Relaxed point defects in Mo4Re3W4Si22 (Cm)

Each is one defect in a periodic cell, named by the atoms that it adds and removes. Nearby atoms may have rearranged, and its site needn't be the most stable one. Unless it was free, the lattice is the bulk crystal's, which may come from another functional.

One interstitial H atom (HMo8Re6Si44W8), relaxed in r2SCAN with the lattice free:
67
Lattice="-0.0001 -7.8045 0 -10.1289 -0.0001 0.0052 -2.0191 11.7067 -11.1264" pbc="T T T"
W -5.052 3.902 -10.122
Si -10.123 5.19 -10.117
Si -5.06 6.514 -10.121
W -10.115 7.804 -10.126
Si -5.059 9.093 -10.121
Si -10.121 10.414 -10.121
Si -3.03 2.599 -9.12
W -8.098 3.901 -9.107
Si -3.032 5.201 -9.122
Si -8.096 6.506 -9.117
W -3.031 7.804 -9.116
Si -8.098 9.102 -9.115
Si -11.136 1.293 -8.092
Si -6.075 2.604 -8.093
Re -11.14 3.901 -8.105
Si -6.075 5.194 -8.094
Si -11.127 6.523 -8.115
Re -6.076 7.802 -8.11
W -9.108 0 -7.085
Si -4.038 1.29 -7.086
Si -9.106 2.603 -7.086
W -4.045 3.895 -7.092
Si -9.097 5.197 -7.087
Si -4.049 6.525 -7.109
Si -7.103 -1.284 -6.08
Mo -2.006 -0.01 -6.078
Si -7.086 1.293 -6.065
Si -2.005 2.585 -6.07
Mo -7.076 3.9 -6.073
Si -1.889 5.234 -6.118
H -3.541 4.78 -5.558
W -5.073 -0.009 -5.057
Si -10.117 1.289 -5.059
Si -5.069 2.588 -5.059
W -10.13 3.899 -5.057
Si -10.099 -1.281 -5.044
Si -5.192 5.229 -5.018
Si -8.102 -2.606 -4.039
Si -3.021 -1.284 -4.025
Mo -8.083 0 -4.024
Si -3.031 1.292 -4.046
Si -8.093 2.6 -4.041
Mo -3.014 3.893 -4.018
Re -6.079 -3.903 -3.014
Si -0.998 -2.611 -3.037
Si -6.073 -1.282 -3.01
Re -1.011 -0.002 -3.014
Si -6.065 1.294 -3.034
Si -0.997 2.603 -3.038
Si -4.043 -5.206 -2.023
Mo -9.107 -3.904 -2.028
Si -4.041 -2.604 -2.022
Si -9.107 -1.299 -2.021
Mo -4.044 -0.001 -2.024
Si -9.105 1.298 -2.023
Si -2.02 -6.514 -1.012
Si -7.087 -5.197 -1.007
Re -2.011 -3.903 -1.027
Si -7.085 -2.613 -1.01
Si -2.019 -1.293 -1.012
Re -7.079 0 -1.018
Si -5.056 -6.504 -0.006
Si -10.122 -5.204 -0.01
Mo -5.057 -3.903 -0.015
Si -10.121 -2.602 -0.009
Si -5.056 -1.302 -0.005
Mo -10.12 -0.001 -0.011
